Relaxed structures: ZrNBr on GeS

In the stack, the two sheets are strained by up to about 3% to share a cell.

The stack (Br24Ge16N24S16Zr24), relaxed in r2SCAN+rVV10:
104
Lattice="7.1778 0 0 3.5889 18.6684 0 0 0 26.526" pbc="T T F"
Ge 1.802 1.978 7.022
Ge 5.391 1.978 7.022
Ge 1.8 6.646 6.997
Ge 5.389 6.646 6.997
Ge 5.393 11.314 7.023
Ge 8.982 11.314 7.023
Ge 5.393 15.981 7.021
Ge 8.982 15.981 7.021
S 3.595 0.367 7.299
S 7.184 0.367 7.3
S 3.592 5.034 7.257
S 7.181 5.034 7.257
S 3.596 9.703 7.296
S 7.185 9.703 7.296
S 3.597 14.368 7.295
S 7.186 14.368 7.295
S 1.794 2.703 9.317
S 5.383 2.703 9.317
S 1.792 7.351 9.292
S 5.381 7.351 9.292
S 5.393 12.027 9.323
S 8.982 12.027 9.323
S 5.392 16.697 9.32
S 8.981 16.697 9.32
Ge 3.588 4.328 9.553
Ge 7.177 4.328 9.553
Ge 3.59 8.963 9.581
Ge 7.179 8.963 9.581
Ge 3.602 13.648 9.588
Ge 7.191 13.648 9.588
Ge 3.598 18.314 9.593
Ge 7.187 18.314 9.593
Br 2.1 1.206 12.925
Br 5.689 1.206 12.925
Br 2.105 7.427 12.926
Br 5.694 7.427 12.926
Br 3.899 10.55 12.932
Br 7.488 10.55 12.932
Br 5.683 13.65 12.93
Br 9.272 13.65 12.93
Br 3.894 16.756 12.919
Br 7.483 16.756 12.919
Br 3.904 4.311 12.952
Br 7.493 4.311 12.952
Zr 3.897 2.239 14.929
Zr 7.486 2.239 14.929
Zr 2.103 5.352 14.936
Zr 5.692 5.352 14.936
Zr 3.895 8.467 14.925
Zr 7.484 8.467 14.925
Zr 5.69 11.577 14.927
Zr 9.279 11.577 14.927
Zr 3.894 14.687 14.926
Zr 7.483 14.687 14.926
Zr 5.689 17.799 14.92
Zr 9.278 17.799 14.92
N 0.306 0.165 15.378
N 3.895 0.165 15.378
N 2.103 3.278 15.385
N 5.692 3.278 15.385
N 3.897 6.394 15.382
N 7.486 6.394 15.382
N 2.101 9.503 15.379
N 5.69 9.503 15.379
N 3.895 12.616 15.381
N 7.484 12.616 15.381
N 5.689 15.727 15.377
N 9.278 15.727 15.377
N 3.897 2.239 17.12
N 7.486 2.239 17.12
N 2.103 5.353 17.121
N 5.692 5.353 17.121
N 3.896 8.466 17.118
N 7.485 8.466 17.118
N 5.691 11.576 17.118
N 9.279 11.576 17.118
N 3.896 14.689 17.118
N 7.485 14.689 17.118
N 5.69 17.799 17.116
N 9.279 17.799 17.116
Zr 0.306 0.165 17.572
Zr 3.895 0.165 17.572
Zr 2.103 3.277 17.575
Zr 5.692 3.277 17.575
Zr 3.896 6.393 17.574
Zr 7.485 6.393 17.574
Zr 2.101 9.503 17.573
Zr 5.69 9.503 17.573
Zr 3.896 12.615 17.572
Zr 7.485 12.615 17.572
Zr 5.69 15.727 17.571
Zr 9.279 15.727 17.571
Br 2.103 1.204 19.569
Br 5.691 1.204 19.569
Br 3.896 4.316 19.568
Br 7.485 4.316 19.568
Br 2.103 7.429 19.568
Br 5.692 7.429 19.568
Br 3.897 10.539 19.568
Br 7.486 10.539 19.568
Br 5.691 13.651 19.567
Br 9.28 13.651 19.567
Br 3.897 16.762 19.567
Br 7.486 16.762 19.567
